Relaxed crystal structures

ScZr2N3 (Immm), relaxed in r2SCAN:
{"group": "Immm", "cell": {"a": 3.218, "b": 4.55, "c": 9.681}, "sites": [["Sc", "2a", 0, 0, 0], ["Zr", "4i", 0, 0, 0.3356], ["N", "2d", 0.5, 0, 0.5], ["N", "4j", 0.5, 0, 0.1644]]}

MgZr5N6 (C2/m), relaxed in r2SCAN:
{"group": "C2/m", "cell": {"a": 5.576, "b": 9.67, "c": 5.575, "beta": 109.55}, "sites": [["Mg", "2a", 0, 0, 0], ["Zr", "2d", 0, 0.5, 0.5], ["Zr", "4g", 0, 0.3342, 0], ["Zr", "4h", 0, 0.1628, 0.5], ["N", "4i", 0.2463, 0, 0.7557], ["N", "8j", 0.2479, 0.1648, 0.2499]]}

YHf2N3 (P-3m1), relaxed in r2SCAN:
{"group": "P-3m1", "cell": {"a": 3.262, "c": 8.09}, "sites": [["Y", "1a", 0, 0, 0], ["Hf", "2d", "1/3", "2/3", 0.3379], ["N", "1b", 0, 0, 0.5], ["N", "2d", "1/3", "2/3", 0.8121]]}

ScZr2N3 (C2/m), relaxed in r2SCAN:
{"group": "C2/m", "cell": {"a": 5.574, "b": 9.663, "c": 5.583, "beta": 109.42}, "sites": [["Zr", "2a", 0, 0, 0], ["Zr", "2d", 0, 0.5, 0.5], ["Sc", "4g", 0, 0.3329, 0], ["Zr", "4h", 0, 0.1689, 0.5], ["N", "4i", 0.252, 0, 0.7501], ["N", "8j", 0.2499, 0.1679, 0.2473]]}

ScZr2N3 (P-3m1), relaxed in r2SCAN:
{"group": "P-3m1", "cell": {"a": 3.22, "c": 7.901}, "sites": [["Sc", "1a", 0, 0, 0], ["Zr", "2d", "1/3", "2/3", 0.3326], ["N", "1b", 0, 0, 0.5], ["N", "2d", "1/3", "2/3", 0.8352]]}

YHf2N3 (P63/mmc), relaxed in r2SCAN:
{"group": "P6_3/mmc", "cell": {"a": 3.251, "c": 16.539}, "sites": [["Y", "2a", 0, 0, 0], ["Hf", "4f", "1/3", "2/3", 0.164], ["N", "2b", 0, 0, 0.25], ["N", "4f", "1/3", "2/3", 0.5938]]}

YHf2N3 (P63mc), relaxed in r2SCAN:
{"group": "P6_3mc", "cell": {"a": 3.255, "c": 16.282}, "sites": [["Hf", "2a", 0, 0, 0], ["N", "2b", "1/3", "2/3", 0.0814], ["Y", "2b", "1/3", "2/3", 0.6677], ["N", "2a", 0, 0, 0.2626], ["Hf", "2b", "1/3", "2/3", 0.341], ["N", "2b", "1/3", "2/3", 0.9134]]}
